Relaxed point defects in TlCNO (Ima2)

Each is one defect in a periodic cell, named by the atoms that it adds and removes. Nearby atoms may have rearranged, and its site needn't be the most stable one. Unless it was free, the lattice is the bulk crystal's, which may come from another functional.

One interstitial H atom (C12HN12O12Tl12, charge +1), loosely relaxed in r2SCAN:
49
Lattice="7.1749 0 6.3023 3.5875 9.4104 3.1512 -3.5875 -3.1368 9.4535" pbc="T T T"
H 1.729 4.477 2.008
O 1.801 0.921 2.31
C 1.76 0.066 3.177
N 1.976 5.279 3.55
O 1.81 2.265 5.427
O 5.364 3.969 5.536
Tl 3.459 6.166 6.098
Tl 0.155 -0.12 6.181
Tl 3.647 0.002 6.187
Tl 6.971 6.463 6.153
C 1.807 3.113 6.299
C 5.342 3.121 6.411
N 1.809 3.946 7.16
N 5.312 8.641 7.184
N 5.313 2.285 7.267
O 5.329 -0.868 8.545
O 1.955 7.093 8.517
O 1.82 0.831 8.619
O 5.219 5.407 8.553
O 9.153 7.345 8.619
O -1.5 -0.616 8.875
Tl 0.034 3.258 9.215
Tl 3.516 3.141 9.29
C 9.156 6.32 9.266
C 5.344 -0.046 9.442
C 5.257 6.242 9.435
C 1.816 6.283 9.417
C 1.9 -0.014 9.489
Tl 6.916 2.901 9.613
C -1.765 0.161 9.725
N 1.984 -0.844 10.347
N 5.36 0.76 10.327
N 1.682 5.491 10.309
N 5.288 7.064 10.309
O 1.887 2.212 11.795
O 5.315 3.986 11.813
Tl 7.019 6.388 12.405
Tl 3.79 0.054 12.473
Tl 3.534 6.158 12.461
Tl 0.334 -0.225 12.609
C 1.842 3.108 12.617
C 5.266 3.156 12.709
N 1.802 3.987 13.431
N 1.791 -2.361 13.542
N 5.215 2.347 13.588
O 5.512 5.477 14.868
Tl 3.6 -3.068 15.645
C 5.448 6.274 15.786
N 5.021 0.984 16.808

One interstitial H atom (C12HN12O12Tl12, charge -1), loosely relaxed in r2SCAN:
49
Lattice="7.1749 0 6.3023 3.5875 9.4104 3.1512 -3.5875 -3.1368 9.4535" pbc="T T T"
O 1.751 0.849 2.34
C 1.854 0.032 3.237
N 1.846 5.478 4.023
O 5.587 3.984 5.405
O 1.919 2.128 5.644
H 0.592 3.624 5.675
Tl 0.108 0.06 6.162
Tl 3.614 0.233 6.21
C 1.499 3.237 6.205
C 5.577 3.146 6.286
Tl 3.357 5.901 6.269
Tl 7.09 6.385 6.25
N 5.562 2.328 7.159
N 1.972 3.92 7.196
N 5.547 8.65 7.274
O 9.136 7.102 8.543
O -1.928 -0.819 8.62
O 5.375 5.441 8.585
O 1.783 7.101 8.584
O 5.379 -0.956 8.669
O 1.774 0.81 8.663
Tl 3.521 3.111 9.01
Tl 0.02 3.18 9.182
Tl 7.065 3.063 9.409
C 9.078 6.282 9.44
C 5.512 -0.095 9.522
C -1.879 -0.018 9.538
C 1.809 -0.033 9.54
C 1.748 6.266 9.469
C 5.346 6.255 9.491
N 1.717 5.445 10.34
N 1.844 -0.859 10.402
N 5.634 0.748 10.362
N -1.836 0.758 10.445
N 5.317 7.048 10.384
O 1.752 2.235 11.837
O 5.193 4.075 11.848
Tl -0.066 0.031 12.531
Tl 3.681 0.053 12.465
Tl -0.016 6.192 12.528
Tl 3.474 6.277 12.472
Tl 7.058 6.335 12.46
C 1.873 3.139 12.647
C 5.234 3.188 12.679
N 1.858 -2.274 13.543
N 5.285 2.327 13.504
N 1.989 4.02 13.452
O 5.398 5.495 14.924
C 5.421 6.326 15.816

One interstitial H atom (C12HN12O12Tl12, atomic moments summing to 0.7 μB), loosely relaxed in r2SCAN:
49
Lattice="7.1749 0 6.3023 3.5875 9.4104 3.1512 -3.5875 -3.1368 9.4535" pbc="T T T"
O 1.74 0.844 2.299
C 1.81 0.011 3.186
N 1.869 5.493 4.041
O 1.902 2.072 5.532
O 5.453 3.993 5.454
H 0.724 3.747 5.68
C 1.587 3.18 6.104
Tl 0.103 0 6.152
Tl 3.629 0.137 6.198
Tl 3.454 6.212 6.16
Tl 7.037 6.379 6.232
C 5.478 3.167 6.346
N 2.125 3.794 7.1
N 5.5 2.357 7.228
N 5.472 8.609 7.211
O 9.121 7.077 8.522
O -1.883 -0.861 8.614
O 1.808 7.086 8.59
O 5.323 -0.834 8.701
O 1.768 0.841 8.659
O 5.325 5.409 8.674
Tl 3.565 3.118 9.334
Tl 7.194 3.105 9.327
Tl -0.108 3.005 9.373
C 9.08 6.276 9.441
C -1.754 -0.03 9.495
C 1.829 -0.019 9.517
C 5.396 0.047 9.538
C 1.805 6.253 9.479
C 5.348 6.266 9.538
N 1.892 -0.86 10.366
N -1.627 0.78 10.367
N 5.462 0.909 10.368
N 1.802 5.437 10.355
N 5.364 7.106 10.392
O 1.741 2.255 11.789
O 5.228 3.987 11.781
Tl 0.049 -0.058 12.54
Tl 3.705 0.062 12.549
Tl 3.436 6.176 12.46
Tl 6.992 6.47 12.498
C 1.795 3.115 12.649
C 5.263 3.143 12.659
N 1.807 -2.305 13.524
N 5.298 2.32 13.526
N 1.847 3.955 13.501
O 5.337 5.441 14.927
C 5.368 6.282 15.807
Tl 7.138 6.254 18.761
